TaBiO5 (C2/c)

TaBiO5 was modelled from VSbO5 (C2/c; itself a constructed crystal) by replacing Sb by Bi, then replacing V by Ta.

Method
Structure relaxed by r2SCAN in our DFT code. Also run on that structure: the hybrid HSE06 (our DFT code). Relaxed separately: PBEsol (our DFT code).

Computing times, on virtual CPUs of a shared AMD EPYC server
Method | k-points | One run
r2SCAN (our DFT code) | 5×5×4 | 62 s on 1 CPU
PBEsol (our DFT code) | 5×5×4 | 42 s on 1 CPU
r2SCAN+D3(BJ) (our DFT code) | 5×5×4 | 34 s on 1 CPU
TM (VASP) | 5×5×4 | not given
HSE06 (our DFT code) | 3×3×2 | 52 s on 1 CPU
DD-r2SCANH (VASP) | 3×3×2 | not given
One run is the wall time to compute the 14-atom cell from scratch, at fixed geometry with those k-points, plus any analysis of its bands, orbitals and charges, which differs between methods. One run of DD-r2SCANH (VASP) leaves out the run for its permittivity.

Spin-orbit coupling is left out of the properties listed below, though the crystal holds Bi.

Structure
The crystal is monoclinic (C2/c). Its primitive cell in extended XYZ format, in Å:
14
Lattice="-5.9493 0.1889 0.0684 1.3895 -5.7878 0.0684 1.8844 2.3138 6.9201" pbc="T T T"
O 2.177 -3.543 5.258
O -4.853 0.258 1.798
O -3.762 -0.147 4.366
O 1.086 -3.138 2.691
O -2.351 1.585 6.151
O -0.324 -4.87 0.906
O -1.966 -1.38 6.498
O -0.71 -1.905 0.559
O -0.78 0.076 4.019
O -1.896 -3.361 3.038
Ta -2.163 -0.008 5.258
Ta -0.512 -3.277 1.798
Bi 0.942 1.157 3.46
Bi 0 0 0

Stability
At 0 K, r2SCAN finds no imaginary vibration at the zone centre, though PBEsol finds a vibration that is very soft or unstable.

Properties
Property | Method and value
Band gap (eV) | r2SCAN gives 1.68, HSE06 gives 2.70, PBEsol gives 1.21
Formation energy (eV/atom) | r2SCAN gives −1.792, PBEsol gives −1.680
Volume per atom (Å³) | r2SCAN gives 17.03, PBEsol gives 17.16
Mean static permittivity | r2SCAN gives 9.2
Harmonic-mean electron mass (m_e) | r2SCAN gives 1.224, PBEsol gives 1.404

In r2SCAN the gap is direct; the valence edge is mainly O p; the conduction edge is mainly O p and Bi s. The hybrid DD-r2SCANH in the program VASP disagrees on the band gap, giving 3.77 eV.